Relaxed structures: In0.5625Ga0.4375As/In0.5625Al0.4375As0.9375Sb0.0625 on InP(001)

Each layer is strained to the substrate's lattice, and an alloy is one quasirandom cell.

A superlattice of the two layers (Al10As47Ga11In27Sb), relaxed in r2SCAN:
96
Lattice="8.3226 0 0 0 8.3226 0 0 0 35.6106" pbc="T T T"
In 8.316 4.196 0.699
Ga 4.165 4.201 0.775
In 4.172 8.287 0.829
In 8.314 8.277 0.768
As 2.155 4.245 2.187
As 6.167 4.182 2.23
As 2.064 8.226 2.36
As 6.258 8.314 2.407
In 2.086 2.133 3.74
Ga 6.232 2.144 3.685
Ga 2.088 6.176 3.697
Ga 6.233 6.188 3.693
As 4.165 6.148 5.065
As 8.317 6.135 5.053
As 4.282 2.178 5.174
As 8.199 2.186 5.162
Ga 4.202 4.2 6.569
Ga 8.28 4.198 6.568
In 4.202 8.288 6.585
In 8.275 8.286 6.587
As 2.079 4.167 7.875
As 6.243 4.268 8.002
As 2.086 0.01 8.089
As 6.228 8.219 8.214
In 6.23 2.144 9.574
In 2.097 2.157 9.565
In 2.096 6.182 9.559
Ga 6.233 6.18 9.565
As 8.216 6.21 10.997
As 0.004 2.099 11.118
As 4.273 6.124 11.054
As 4.162 2.207 11.175
Ga 4.206 4.205 12.603
In 4.201 8.291 12.551
In 8.273 8.279 12.606
In 8.281 4.195 12.654
As 2.201 4.28 14.025
As 2.101 8.209 14.089
As 6.208 0.012 14.223
As 6.12 4.161 14.164
In 2.136 2.101 15.494
Ga 2.142 6.227 15.519
Ga 6.18 6.235 15.54
Ga 6.17 2.099 15.579
As 0.003 6.211 16.784
As 8.243 2.112 16.891
As 4.159 6.246 17.002
As 4.221 2.081 17.108
Al 4.17 4.195 18.42
In 8.313 4.2 18.449
In 0.005 8.288 18.369
Al 4.159 8.294 18.425
As 6.154 8.303 19.837
As 6.123 4.181 19.894
As 2.197 4.263 19.886
As 2.168 8.234 19.878
Al 2.122 6.245 21.344
In 2.121 2.091 21.365
In 6.182 2.057 21.424
In 6.188 6.267 21.463
As 0.138 6.223 22.79
As 0.015 2.11 22.902
As 4 6.326 22.928
As 4.123 2.005 23.041
In 0.139 8.296 24.393
Al 4.014 8.296 24.395
In 0.05 4.202 24.479
In 4.118 4.199 24.483
Sb 6.148 8.212 25.898
As 6.238 4.266 26.01
As 2.193 8.32 26.038
As 2.094 4.156 26.132
Al 2.13 2.059 27.446
Al 2.127 6.253 27.436
In 6.193 2.13 27.514
Al 6.201 6.168 27.522
As 0.025 6.25 28.738
As 0.131 2.06 28.846
As 4.137 6.223 28.925
As 4.024 2.082 29.031
In 0.076 4.19 30.348
Al 4.126 8.286 30.346
Al 4.107 4.183 30.361
In 0.049 8.282 30.389
As 6.153 4.147 31.708
As 6.126 0.006 31.751
As 2.194 4.27 31.898
As 2.217 8.201 31.901
In 6.175 2.095 33.331
In 6.184 6.222 33.292
In 2.143 2.08 33.354
Al 2.146 6.23 33.378
As 0.074 6.258 34.704
As 8.313 2.055 34.825
As 4.097 6.158 34.889
As 4.166 2.167 35.01
